Relaxed point defects in ZnBe4Se5 (I-4)

Each is one defect in a periodic cell, named by the atoms that it adds and removes. Nearby atoms may have rearranged, and its site needn't be the most stable one. Unless it was free, the lattice is the bulk crystal's, which may come from another functional.

Zn in place of one Se atom (Be20Se24Zn6, charge -4), loosely relaxed in r2SCAN:
50
Lattice="0 8.3107 -5.2686 8.3107 0 -5.2686 -4.1554 -4.1554 -7.9029" pbc="T T T"
Be 1.652 3.299 -15.839
Se 4.128 0.014 -14.578
Se 2.32 5.03 -14.611
Se 0.875 1.741 -14.409
Zn 4.147 4.171 -13.307
Be 2.537 0.776 -13.225
Be -0.828 2.528 -13.169
Zn 4.238 -3.278 -12.79
Se 1.71 -0.901 -12.046
Se -1.783 0.877 -11.95
Se 3.314 2.37 -11.816
Se 0.081 4.082 -11.81
Se 5.01 5.889 -11.797
Be 3.41 -1.793 -10.844
Zn 0.008 -0.062 -10.568
Be 4.99 1.565 -10.579
Be -3.413 1.664 -10.603
Be 1.699 3.282 -10.565
Be 3.308 6.655 -10.575
Be -1.529 4.926 -10.455
Be 6.678 5.009 -10.511
Se 5.885 3.244 -9.357
Se 4.091 -0.005 -9.253
Se -2.362 3.209 -9.313
Se 2.427 5.021 -9.328
Se -0.908 -1.739 -9.153
Se 7.406 6.605 -9.204
Se 0.892 1.744 -9.143
Se -0.784 6.481 -8.963
Be 5.757 -0.824 -7.953
Be 0.756 -2.594 -7.928
Be -2.689 -0.921 -7.901
Be 2.518 0.839 -7.9
Be 7.444 2.483 -7.922
Be -0.806 2.553 -7.895
Zn 4.166 4.123 -7.9
Be 0.944 5.837 -7.778
Se 1.717 -0.923 -6.71
Se -1.74 0.941 -6.747
Se 6.484 0.873 -6.734
Se 0.038 4.166 -6.551
Se 1.775 7.445 -6.582
Se 3.214 2.405 -6.468
Zn -2.845 -2.055 -6.111
Zn -0.182 -0.197 -5.335
Be 4.956 1.612 -5.338
Be 1.598 3.285 -5.205
Se 4.13 -0.023 -3.983
Se 0.841 1.664 -3.866
Be 2.503 0.782 -2.583

Zn in place of one Se atom (Be20Se24Zn6, charge +3, atomic moments summing to 0.5 μB), loosely relaxed in r2SCAN:
50
Lattice="0 8.3107 -5.2686 8.3107 0 -5.2686 -4.1554 -4.1554 -7.9029" pbc="T T T"
Be 1.587 3.323 -15.804
Se 2.379 5.017 -14.569
Se 4.12 0.015 -14.532
Se 0.887 1.751 -14.393
Be 2.518 0.858 -13.173
Be -0.815 2.482 -13.178
Zn 4.145 4.187 -13.133
Se 1.76 -0.899 -11.999
Se -1.759 0.882 -11.972
Se 0.011 4.128 -11.868
Se 3.259 2.407 -11.771
Se 5.051 5.908 -11.731
Zn 5.591 -1.36 -10.952
Zn -0.017 -0.002 -10.574
Be -3.322 1.623 -10.593
Be 4.938 1.702 -10.561
Be 1.661 3.312 -10.523
Be 6.678 4.971 -10.517
Be 3.343 6.68 -10.525
Be 2.918 -1.498 -10.318
Be -1.312 4.735 -10.3
Se -2.436 3.233 -9.293
Se 5.908 3.257 -9.334
Se 2.415 5.031 -9.335
Se 4.162 -0.018 -9.243
Se -0.89 -1.782 -9.118
Se 0.886 1.732 -9.137
Se 7.416 6.569 -9.093
Be -2.393 -0.533 -8.248
Be 7.488 2.52 -7.955
Be -0.767 2.583 -7.958
Be 0.815 -2.522 -7.876
Zn 4.168 4.153 -7.905
Be 0.957 5.708 -7.86
Be 5.756 -0.837 -7.824
Be 2.421 0.87 -7.806
Se 1.775 -0.91 -6.693
Se -1.762 0.861 -6.671
Se 6.537 0.924 -6.703
Se 1.781 7.418 -6.704
Se -0.001 4.154 -6.587
Se 3.274 2.403 -6.489
Zn -0.165 7.998 -5.525
Zn 0.116 0.035 -5.269
Be 4.945 1.594 -5.268
Be 1.64 3.322 -5.272
Se -0.914 -1.743 -3.881
Se 4.147 -0.004 -3.949
Se 0.896 1.769 -3.851
Be 2.516 0.822 -2.664

Zn in place of one Se atom (Be20Se24Zn6, charge -3, atomic moments summing to 0.5 μB), loosely relaxed in r2SCAN:
50
Lattice="0 8.3107 -5.2686 8.3107 0 -5.2686 -4.1554 -4.1554 -7.9029" pbc="T T T"
Be 1.687 3.322 -15.842
Se 4.129 0.003 -14.56
Se 2.337 5.045 -14.576
Se 0.9 1.748 -14.406
Zn 4.159 4.157 -13.266
Be 2.54 0.782 -13.206
Be -0.816 2.519 -13.183
Se 1.689 -0.871 -11.991
Se -1.792 0.902 -11.94
Se 3.303 2.371 -11.796
Se 0.062 4.082 -11.823
Se 5.034 5.894 -11.778
Zn 5.142 -2.295 -11.348
Be 3.279 -1.614 -10.597
Be 4.995 1.584 -10.574
Be -3.414 1.687 -10.575
Be 1.677 3.276 -10.559
Be 3.329 6.661 -10.566
Zn -0.031 -0.026 -10.547
Be -1.564 4.925 -10.522
Be 6.707 5.057 -10.495
Se 5.898 3.28 -9.366
Se -2.353 3.206 -9.282
Se 2.416 5.014 -9.336
Se 4.092 0.019 -9.211
Se 7.458 6.689 -9.208
Se -0.882 -1.787 -9.149
Se 0.885 1.744 -9.108
Se -0.832 6.509 -9.031
Zn -3.794 -3.337 -8.007
Be 0.783 -2.59 -7.901
Be -2.742 -1.196 -7.929
Be 5.757 -0.829 -7.932
Be 2.519 0.83 -7.879
Be 7.429 2.518 -7.925
Zn 4.169 4.148 -7.906
Be 0.88 5.802 -7.853
Be -0.851 2.468 -7.845
Se 1.731 -0.908 -6.675
Se -1.773 0.82 -6.693
Se 6.495 0.879 -6.745
Se 1.812 7.403 -6.682
Se 0.003 4.157 -6.573
Se 3.226 2.425 -6.465
Zn -0.086 -0.069 -5.258
Be 4.985 1.635 -5.322
Be 1.599 3.338 -5.232
Se 4.172 -0.01 -3.998
Se 0.871 1.728 -3.853
Be 2.556 0.781 -2.634

Be in place of one Se atom (Be21Se24Zn5, charge +2), relaxed in r2SCAN:
50
Lattice="0 8.3107 -5.2686 8.3107 0 -5.2686 -4.1554 -4.1554 -7.9029" pbc="T T T"
Be 4.169 4.281 -15.972
Be 1.559 3.272 -15.822
Se 2.451 5.017 -14.627
Se 4.132 0.009 -14.534
Se 0.872 1.754 -14.388
Be 2.513 0.85 -13.17
Be -0.86 2.533 -13.221
Zn 4.314 -3.674 -12.954
Zn 4.157 4.188 -13.035
Se 1.798 -0.911 -12.005
Se -1.738 0.885 -11.986
Se 0.006 4.157 -11.88
Se 3.258 2.407 -11.745
Se 5.075 5.952 -11.741
Be 3.321 -1.67 -10.623
Zn 0.057 0.022 -10.601
Be -3.341 1.567 -10.622
Be 4.973 1.634 -10.56
Be 6.675 4.932 -10.608
Be 1.65 3.371 -10.508
Be 3.34 6.694 -10.53
Be -1.437 4.887 -10.433
Se -2.479 3.29 -9.377
Se 4.205 -0.069 -9.302
Se 5.912 3.274 -9.348
Se 2.406 5.089 -9.303
Se -0.867 -1.743 -9.154
Se 0.901 1.766 -9.148
Se 7.433 6.611 -9.122
Be -2.351 -0.48 -8.241
Be 2.563 0.808 -7.955
Be 7.488 2.5 -7.968
Be 5.826 -0.81 -7.898
Zn 4.159 4.154 -7.914
Be 0.825 5.86 -7.903
Be 0.756 -2.452 -7.826
Be -0.696 2.514 -7.839
Se 1.79 -0.882 -6.719
Se -1.74 0.911 -6.715
Se 6.627 0.907 -6.672
Se 0.028 4.191 -6.61
Se 1.689 7.514 -6.618
Se 3.286 2.378 -6.532
Zn 0.047 0.006 -5.306
Be 4.994 1.617 -5.327
Be 1.664 3.313 -5.296
Se 4.15 0.018 -3.96
Se -0.904 -1.735 -3.915
Se 0.905 1.757 -3.89
Be 2.505 0.807 -2.647

Be in place of one Se atom (Be21Se24Zn5, charge +4), loosely relaxed in r2SCAN:
50
Lattice="0 8.3107 -5.2686 8.3107 0 -5.2686 -4.1554 -4.1554 -7.9029" pbc="T T T"
Be 1.561 3.281 -15.837
Se 4.091 -0.034 -14.573
Se 2.35 4.974 -14.6
Se 0.865 1.715 -14.427
Be 2.49 0.815 -13.216
Be -0.82 2.447 -13.196
Zn 4.122 4.161 -13.175
Se 1.746 -0.939 -12.034
Se -1.772 0.86 -11.986
Se -0.001 4.096 -11.898
Se 3.205 2.383 -11.823
Se 5.034 5.856 -11.746
Zn -0.031 -0.047 -10.602
Be -3.345 1.579 -10.622
Be 4.868 1.745 -10.622
Be 1.633 3.288 -10.55
Be 6.669 4.945 -10.531
Be 3.343 6.648 -10.542
Be 2.847 -1.549 -10.349
Be 5.987 -0.489 -10.309
Be -1.302 4.648 -10.321
Se 5.885 3.222 -9.37
Se 2.4 5.003 -9.364
Se 4.137 -0.073 -9.307
Se -2.446 3.182 -9.302
Se 0.868 1.699 -9.16
Se -0.913 -1.824 -9.149
Se 7.396 6.534 -9.113
Be -2.408 -0.559 -8.346
Be 7.458 2.47 -7.991
Be -0.74 2.617 -7.996
Be 0.793 -2.561 -7.914
Zn 4.153 4.122 -7.936
Be 5.713 -0.887 -7.797
Be 2.352 0.9 -7.768
Be 1.081 5.65 -7.791
Se 1.8 -0.955 -6.751
Se -1.805 0.776 -6.696
Se 6.51 0.878 -6.731
Se 1.782 7.405 -6.712
Se 0.001 4.145 -6.603
Se 3.258 2.39 -6.505
Zn -0.199 7.931 -5.562
Zn 0.222 -0.001 -5.315
Be 4.921 1.561 -5.292
Be 1.64 3.305 -5.279
Se -0.995 -1.77 -3.978
Se 4.132 -0.039 -3.983
Se 0.881 1.74 -3.878
Be 2.512 0.788 -2.702

Be in place of one Se atom (Be21Se24Zn5, charge -2), loosely relaxed in r2SCAN:
50
Lattice="0 8.3107 -5.2686 8.3107 0 -5.2686 -4.1554 -4.1554 -7.9029" pbc="T T T"
Be 1.733 3.372 -15.874
Se 2.522 5.124 -14.713
Se 4.038 -0.027 -14.5
Se 0.89 1.816 -14.445
Be 2.453 0.858 -13.205
Be -0.808 2.534 -13.175
Zn 4.186 4.161 -13.24
Be 4.826 -1.214 -12.767
Se 1.677 -0.828 -11.987
Se -1.758 0.877 -11.939
Se 3.283 2.406 -11.783
Se 0.05 4.123 -11.844
Se 5.061 5.899 -11.775
Be 5.014 -2.631 -11.35
Be 3.468 -1.353 -10.744
Be 5.013 1.644 -10.554
Be 3.35 6.667 -10.573
Zn -0.059 -0.086 -10.469
Be -3.347 1.633 -10.536
Be 1.641 3.29 -10.546
Be -1.659 4.86 -10.479
Be 6.738 5.05 -10.514
Se 5.919 3.307 -9.354
Se 2.412 5.024 -9.34
Se 4.154 0.087 -9.183
Se -2.338 3.139 -9.232
Se 7.532 6.672 -9.191
Se -0.893 -1.843 -9.098
Se 0.891 1.707 -9.103
Se -0.854 6.48 -9.083
Zn -3.728 -3.576 -7.999
Be 0.856 -2.565 -7.989
Be 5.805 -0.837 -7.927
Be 2.529 0.831 -7.87
Be 7.435 2.495 -7.938
Zn 4.172 4.168 -7.915
Be 0.839 5.746 -7.89
Be -0.844 2.361 -7.82
Se 1.759 -0.915 -6.696
Se 6.563 0.863 -6.723
Se 1.808 7.365 -6.721
Se -1.831 0.715 -6.648
Se 0.008 4.099 -6.568
Se 3.274 2.424 -6.476
Zn -0.041 -0.076 -5.258
Be 5.016 1.632 -5.319
Be 1.628 3.311 -5.229
Se 4.198 -0.006 -4.004
Se 0.892 1.709 -3.851
Be 2.596 0.782 -2.631

Be in place of one Se atom (Be21Se24Zn5, charge -4), loosely relaxed in r2SCAN:
50
Lattice="0 8.3107 -5.2686 8.3107 0 -5.2686 -4.1554 -4.1554 -7.9029" pbc="T T T"
Be 1.655 3.292 -15.84
Se 2.338 5.028 -14.616
Se 4.139 -0.02 -14.539
Se 0.879 1.727 -14.413
Zn 4.148 4.161 -13.295
Be 2.534 0.759 -13.212
Be -0.839 2.524 -13.206
Zn 4.549 -3.316 -12.582
Se 1.722 -0.91 -12.007
Se -1.786 0.881 -11.954
Se 3.292 2.372 -11.811
Se 0.031 4.096 -11.848
Se 5.019 5.886 -11.796
Be 5.347 -1.949 -11.352
Be 3.451 -1.77 -10.779
Be -1.744 4.962 -10.651
Zn -0.006 -0.06 -10.57
Be -3.421 1.633 -10.575
Be 4.987 1.568 -10.584
Be 1.656 3.293 -10.581
Be 3.313 6.656 -10.583
Be 6.681 5.008 -10.508
Se 5.891 3.241 -9.351
Se -2.383 3.217 -9.34
Se 2.408 5.019 -9.342
Se -0.903 -1.76 -9.155
Se 4.098 0.004 -9.242
Se 7.413 6.594 -9.184
Se 0.883 1.747 -9.146
Se -0.838 6.491 -9.051
Be 0.767 -2.594 -7.942
Be 5.775 -0.8 -7.941
Be 2.525 0.838 -7.906
Be 7.441 2.47 -7.892
Be -0.829 2.554 -7.908
Zn 4.157 4.122 -7.916
Be -2.665 -1.025 -7.816
Be 0.887 5.845 -7.834
Se 1.721 -0.917 -6.714
Se 6.549 0.85 -6.692
Se -1.743 0.926 -6.748
Se 0.028 4.171 -6.574
Se 1.755 7.437 -6.624
Se 3.228 2.403 -6.469
Zn -0.132 -0.121 -5.31
Be 4.997 1.604 -5.34
Be 1.602 3.303 -5.222
Se 4.139 -0.025 -3.991
Se 0.852 1.685 -3.866
Be 2.517 0.774 -2.599

Be in place of one Se atom (Be21Se24Zn5, charge +3, atomic moments summing to 0.4 μB), relaxed in r2SCAN:
50
Lattice="0 8.3107 -5.2686 8.3107 0 -5.2686 -4.1554 -4.1554 -7.9029" pbc="T T T"
Be 1.581 3.295 -15.825
Se 2.377 4.994 -14.605
Se 4.117 -0.036 -14.527
Se 0.875 1.726 -14.416
Be 2.501 0.813 -13.198
Be -0.822 2.461 -13.194
Zn 4.127 4.15 -13.167
Se 1.746 -0.93 -12.011
Se -1.765 0.861 -11.979
Se -0.012 4.113 -11.892
Se 3.234 2.379 -11.794
Se 5.036 5.874 -11.758
Be 5.803 -0.895 -10.632
Zn -0.028 -0.045 -10.578
Be -3.328 1.577 -10.587
Be 4.918 1.691 -10.592
Be 1.632 3.302 -10.554
Be 3.337 6.66 -10.55
Be 6.663 4.948 -10.537
Be 3.015 -1.581 -10.422
Be -1.425 4.773 -10.408
Se 5.895 3.228 -9.353
Se 2.4 5.016 -9.36
Se 4.169 -0.072 -9.303
Se -2.444 3.221 -9.325
Se 0.871 1.714 -9.16
Se -0.913 -1.805 -9.127
Se 7.408 6.524 -9.102
Be -2.468 -0.688 -8.14
Be 7.474 2.491 -7.964
Be -0.761 2.614 -8.006
Be 0.801 -2.555 -7.921
Zn 4.155 4.135 -7.93
Be 0.988 5.696 -7.855
Be 5.741 -0.871 -7.842
Be 2.374 0.884 -7.794
Se 1.777 -0.934 -6.734
Se -1.787 0.805 -6.682
Se 6.522 0.884 -6.725
Se 1.774 7.407 -6.716
Se -0.007 4.152 -6.614
Se 3.264 2.388 -6.504
Zn -0.173 7.977 -5.519
Zn 0.145 0.022 -5.301
Be 4.938 1.573 -5.284
Be 1.636 3.316 -5.286
Se -0.964 -1.753 -3.951
Se 4.134 -0.03 -3.971
Se 0.886 1.752 -3.874
Be 2.514 0.808 -2.678

Be in place of one Se atom (Be21Se24Zn5, charge +1, atomic moments summing to 0.5 μB), loosely relaxed in r2SCAN:
50
Lattice="0 8.3107 -5.2686 8.3107 0 -5.2686 -4.1554 -4.1554 -7.9029" pbc="T T T"
Be 4.223 4.239 -15.964
Be 1.596 3.256 -15.847
Se 4.128 0.024 -14.58
Se 2.468 5.006 -14.626
Se 0.875 1.753 -14.4
Be -0.876 2.547 -13.255
Be 2.535 0.837 -13.207
Zn 4.171 4.163 -13.042
Se 1.84 -0.909 -11.995
Se -1.733 0.884 -12.009
Se -0.052 4.168 -11.873
Se 3.231 2.403 -11.744
Se 5.075 5.947 -11.746
Zn 0.05 0.013 -10.616
Be -3.351 1.568 -10.635
Be 4.979 1.621 -10.582
Be 6.688 4.948 -10.597
Be 3.341 -1.643 -10.549
Be 1.607 3.377 -10.505
Be -1.664 4.929 -10.527
Be 3.332 6.687 -10.544
Se 5.91 3.27 -9.365
Se 4.212 -0.043 -9.258
Se -2.459 3.235 -9.343
Se 2.389 5.09 -9.303
Se -0.839 -1.739 -9.205
Se 7.474 6.675 -9.16
Se 0.889 1.749 -9.147
Be -2.543 -0.836 -8.106
Be 7.47 2.499 -7.952
Be 5.865 -0.779 -7.864
Be 2.548 0.81 -7.934
Zn 4.158 4.15 -7.929
Be 0.798 5.86 -7.899
Be 0.726 -2.47 -7.845
Be -0.744 2.449 -7.837
Zn -3.594 -3.045 -7.595
Se 1.762 -0.892 -6.718
Se -1.795 0.818 -6.746
Se 6.701 0.904 -6.62
Se 0.015 4.155 -6.61
Se 1.672 7.536 -6.622
Se 3.309 2.375 -6.525
Zn -0.007 0.011 -5.298
Be 5.045 1.604 -5.331
Be 1.666 3.297 -5.293
Se 4.171 -0.001 -3.981
Se -0.941 -1.759 -3.926
Se 0.899 1.745 -3.889
Be 2.533 0.787 -2.656

Be in place of one Se atom (Be21Se24Zn5, charge -1, atomic moments summing to 0.5 μB), loosely relaxed in r2SCAN:
50
Lattice="0 8.3107 -5.2686 8.3107 0 -5.2686 -4.1554 -4.1554 -7.9029" pbc="T T T"
Be 1.715 3.37 -15.894
Se 2.592 5.146 -14.805
Se 4.087 -0.049 -14.452
Se 0.9 1.823 -14.458
Be 2.459 0.87 -13.214
Be -0.815 2.507 -13.217
Zn 4.174 4.177 -13.236
Zn -3.775 4.31 -12.979
Be 5.149 -0.911 -12.667
Se 1.658 -0.796 -11.989
Se -1.774 0.872 -11.962
Se 0.049 4.121 -11.901
Se 3.283 2.423 -11.79
Se 5.059 5.897 -11.773
Be 4.871 -2.604 -11.356
Be 3.454 -1.214 -10.796
Be 1.638 3.297 -10.556
Be -1.653 4.808 -10.584
Be 3.345 6.667 -10.571
Zn -0.104 -0.073 -10.468
Be -3.357 1.568 -10.529
Be 4.999 1.687 -10.518
Be 6.71 4.977 -10.536
Se -2.379 3.153 -9.293
Se 5.932 3.285 -9.308
Se 2.403 5.022 -9.347
Se 4.175 0.113 -9.17
Se -0.907 6.474 -9.153
Se 7.475 6.537 -9.166
Se -0.95 -1.821 -9.054
Se 0.884 1.716 -9.124
Be 0.855 -2.526 -8.011
Be 5.83 -0.82 -7.893
Be 2.524 0.849 -7.877
Be -0.838 2.418 -7.885
Be 7.472 2.463 -7.885
Zn 4.167 4.172 -7.915
Be 0.807 5.732 -7.932
Se 1.762 -0.91 -6.715
Se 1.774 7.353 -6.739
Se -1.814 0.799 -6.635
Se 6.648 0.837 -6.635
Se 0.001 4.091 -6.593
Se 3.285 2.419 -6.483
Zn -0.01 -0.065 -5.256
Be 5.032 1.624 -5.313
Be 1.63 3.296 -5.247
Se 4.18 0.003 -3.996
Se 0.896 1.709 -3.848
Be 2.565 0.79 -2.615

Be in place of one Se atom (Be21Se24Zn5, charge -3, atomic moments summing to 0.5 μB), loosely relaxed in r2SCAN:
50
Lattice="0 8.3107 -5.2686 8.3107 0 -5.2686 -4.1554 -4.1554 -7.9029" pbc="T T T"
Be 1.662 3.281 -15.837
Se 4.141 0.003 -14.552
Se 2.343 4.995 -14.58
Se 0.882 1.729 -14.403
Zn 4.162 4.136 -13.252
Be 2.533 0.772 -13.202
Be -0.841 2.549 -13.194
Zn 4.19 -3.106 -12.855
Se 1.717 -0.908 -11.991
Se -1.778 0.896 -11.964
Se 3.291 2.368 -11.784
Se 0.033 4.115 -11.817
Se 5.034 5.88 -11.782
Be 5.279 -2.135 -11.437
Be 3.375 -1.868 -10.714
Zn -0.013 -0.025 -10.578
Be 4.99 1.545 -10.582
Be -3.399 1.667 -10.584
Be 3.326 6.656 -10.574
Be 1.658 3.305 -10.55
Be -1.634 5.042 -10.525
Be 6.702 5.028 -10.502
Se 5.889 3.25 -9.372
Se 4.133 -0.067 -9.255
Se -2.366 3.242 -9.324
Se 2.42 5.033 -9.316
Se -0.856 -1.769 -9.172
Se 7.442 6.643 -9.192
Se 0.893 1.73 -9.136
Se -0.807 6.531 -9.027
Be 0.789 -2.595 -7.913
Be -2.615 -1.123 -7.92
Be 5.792 -0.835 -7.921
Be 2.539 0.794 -7.924
Be -0.841 2.49 -7.899
Be 7.45 2.521 -7.936
Zn 4.167 4.126 -7.906
Be 0.892 5.844 -7.81
Se 1.734 -0.915 -6.703
Se -1.767 0.821 -6.739
Se 6.516 0.904 -6.727
Se 0.009 4.146 -6.575
Se 1.743 7.465 -6.61
Se 3.227 2.388 -6.489
Zn -0.076 -0.066 -5.28
Be 4.965 1.622 -5.321
Be 1.606 3.317 -5.24
Se 4.145 -0.029 -3.986
Se 0.879 1.713 -3.862
Be 2.533 0.767 -2.603

Se in place of one Zn atom (Be40Se51Zn9, charge +2), relaxed in r2SCAN:
100
Lattice="-8.3107 -8.3107 -5.2686 -12.4661 4.1554 -2.6343 8.3107 0 -10.5373" pbc="T T T"
Be -3.393 -6.651 -15.758
Be -6.668 -4.982 -15.781
Be -9.868 -3.376 -15.749
Se -10.706 -5.047 -14.572
Se -2.407 -5.037 -14.592
Se -5.908 -3.261 -14.591
Se -9.2 -1.745 -14.392
Se 0.95 -6.442 -14.295
Be -9.116 -5.787 -13.165
Zn -4.168 -4.141 -13.16
Be -7.483 -2.534 -13.186
Be 0.818 -2.516 -13.182
Be -10.838 -0.826 -13.157
Be -2.514 -0.835 -13.167
Be -5.813 0.761 -13.228
Be -0.9 -5.748 -13.128
Zn -12.46 -4.148 -13.149
Se -6.562 -0.886 -11.951
Se 1.757 -0.894 -11.958
Se -1.756 -7.415 -11.936
Se -16.617 -4.158 -11.856
Se -8.304 -4.148 -11.857
Se 0.006 -4.15 -11.853
Se -1.739 0.882 -11.949
Se -5.043 -5.905 -11.755
Se -3.261 -2.391 -11.753
Se 5.042 -2.406 -11.759
Se -11.569 -2.397 -11.749
Se -5.094 2.291 -11.662
Be -4.974 -1.628 -10.551
Be -3.341 -6.654 -10.536
Be -14.979 -4.971 -10.529
Be -6.669 -4.957 -10.547
Be -9.929 -3.313 -10.537
Be -1.641 -3.324 -10.526
Be -13.287 -1.627 -10.546
Be 3.317 -1.641 -10.547
Zn -8.328 0.007 -10.543
Zn 0.024 -0.011 -10.52
Be -3.251 1.6 -10.495
Be -6.747 3.377 -10.48
Se -10.713 -5.038 -9.327
Se -2.396 -5.04 -9.319
Se -14.217 -3.262 -9.323
Se -5.91 -3.251 -9.328
Se 2.395 -3.264 -9.324
Se -12.463 -0.002 -9.227
Se -4.159 0.002 -9.217
Se 4.144 -0.004 -9.221
Se -7.413 -6.547 -9.139
Se -0.888 -1.756 -9.121
Se -9.199 -1.742 -9.124
Se -7.421 1.754 -9.119
Se 0.897 1.757 -9.116
Be -9.089 -5.711 -7.968
Be -5.755 -7.405 -7.946
Zn -12.465 -4.141 -7.909
Zn -4.146 -4.124 -7.925
Be -15.782 -2.518 -7.919
Be -7.479 -2.496 -7.93
Be 0.82 -2.526 -7.912
Be -10.843 -0.829 -7.908
Be -2.509 -0.822 -7.897
Be -5.782 0.836 -7.888
Be 2.514 0.832 -7.884
Be -9.148 2.538 -7.917
Se -10.172 -7.366 -6.79
Se -14.862 -0.892 -6.695
Se -6.55 -0.881 -6.688
Se 1.753 -0.89 -6.691
Se -10.054 0.892 -6.69
Se -1.754 0.896 -6.689
Se -16.603 -4.155 -6.585
Se -8.306 -4.135 -6.598
Se -13.354 -5.906 -6.493
Se -5.032 -5.893 -6.494
Se -11.571 -2.4 -6.49
Se -3.257 -2.392 -6.491
Se -5.041 2.406 -6.481
Se -8.31 -8.3 -5.266
Be -6.647 -4.91 -5.329
Be -9.945 -3.315 -5.267
Be -1.631 -3.345 -5.285
Be -13.292 -1.645 -5.293
Be -4.972 -1.629 -5.297
Zn -16.616 -0.01 -5.289
Zn -8.306 -0.008 -5.273
Zn -0.002 0.003 -5.29
Be -11.68 1.564 -5.328
Be -3.325 1.635 -5.286
Se -5.908 -3.254 -4.052
Se -10.594 3.211 -4.145
Se -12.462 -0.015 -3.958
Se -4.158 0.01 -3.951
Se -9.196 -1.752 -3.857
Se -0.888 -1.76 -3.871
Se -7.411 1.751 -3.862
Be -2.549 -0.901 -2.682
Be -5.789 0.817 -2.618
Be -9.066 2.491 -2.583

Se in place of one Be atom (Be39Se51Zn10, charge +2), relaxed in r2SCAN:
100
Lattice="-8.3107 -8.3107 -5.2686 -12.4661 4.1554 -2.6343 8.3107 0 -10.5373" pbc="T T T"
Se -8.298 -4.175 -17.11
Be -3.345 -6.685 -15.806
Be -6.665 -4.993 -15.777
Be -9.854 -3.406 -15.709
Zn -8.211 -0.047 -15.709
Se -10.711 -5.077 -14.551
Se -2.402 -5.046 -14.59
Se -5.912 -3.271 -14.581
Se -4.163 0.001 -14.483
Se -9.2 -1.769 -14.366
Se 0.794 -6.814 -14.194
Be -9.117 -5.804 -13.152
Zn -12.469 -4.151 -13.158
Zn -4.165 -4.153 -13.159
Be -7.474 -2.539 -13.158
Be -10.839 -0.819 -13.152
Be -2.544 -0.813 -13.153
Be -5.789 0.808 -13.154
Be -0.913 -5.761 -13.11
Be 0.723 -2.469 -13.099
Se -1.758 0.893 -11.951
Se -1.776 -7.432 -11.935
Se -16.614 -4.184 -11.877
Se -6.561 -0.897 -11.95
Se 1.75 -0.871 -11.939
Se -5.047 -5.914 -11.752
Se -8.311 -4.163 -11.845
Se -0.008 -4.157 -11.848
Se -11.578 -2.395 -11.757
Se -3.264 -2.399 -11.754
Se 5.056 -2.38 -11.732
Se -5.058 2.377 -11.733
Be -4.974 -1.619 -10.555
Zn -8.315 0.024 -10.562
Be -3.352 -6.678 -10.539
Be -14.994 -5 -10.534
Be -6.679 -4.985 -10.54
Be -9.946 -3.327 -10.547
Be -1.64 -3.315 -10.528
Be -13.281 -1.624 -10.542
Be 3.324 -1.627 -10.53
Zn -0.019 0.014 -10.515
Be -3.328 1.619 -10.538
Be -6.698 3.326 -10.53
Se -2.384 -5.051 -9.334
Se -10.74 -5.04 -9.343
Se -14.199 -3.285 -9.334
Se -5.917 -3.257 -9.334
Se 2.386 -3.258 -9.325
Se -9.228 -1.729 -9.151
Se -12.477 0.003 -9.223
Se -4.158 -0.003 -9.219
Se 4.153 0.002 -9.217
Se -7.42 -6.557 -9.117
Se -0.893 -1.754 -9.119
Se -7.424 1.751 -9.125
Se 0.895 1.752 -9.108
Be -5.811 -7.574 -7.973
Be -9.182 -5.833 -7.984
Zn -4.103 -4.059 -7.983
Be -7.469 -2.417 -7.998
Zn -12.465 -4.168 -7.886
Be 0.815 -2.517 -7.908
Be -10.853 -0.811 -7.901
Be -2.519 -0.811 -7.907
Be -5.785 0.84 -7.912
Be 2.522 0.819 -7.891
Be -9.148 2.501 -7.93
Be -15.692 -2.588 -7.843
Se -8.542 -4 -6.781
Se -10.075 -7.41 -6.692
Se -4.793 -6.031 -6.655
Se -14.863 -0.89 -6.684
Se -6.563 -0.872 -6.688
Se 1.751 -0.891 -6.685
Se -10.075 0.884 -6.687
Se -1.753 0.882 -6.677
Se -13.356 -5.913 -6.478
Se -11.616 -2.382 -6.488
Se -3.258 -2.39 -6.479
Se -5.052 2.401 -6.491
Se -6.688 -5.003 -5.252
Be -1.622 -3.325 -5.26
Be -4.943 -1.541 -5.334
Zn -8.323 0.018 -5.272
Zn -0.003 -0.014 -5.269
Be -11.652 1.614 -5.282
Be -3.339 1.633 -5.302
Be -10.043 -3.277 -5.217
Be -13.306 -1.627 -5.248
Se -10.705 3.25 -4.056
Se -5.82 -3.065 -3.866
Se -9.219 -1.735 -3.852
Se -4.154 0.019 -3.945
Se -0.894 -1.757 -3.845
Se -7.423 1.753 -3.847
Zn -12.523 4.041 -2.708
Be -2.523 -0.827 -2.635
Be -5.796 0.837 -2.626
Be -9.132 2.51 -2.635
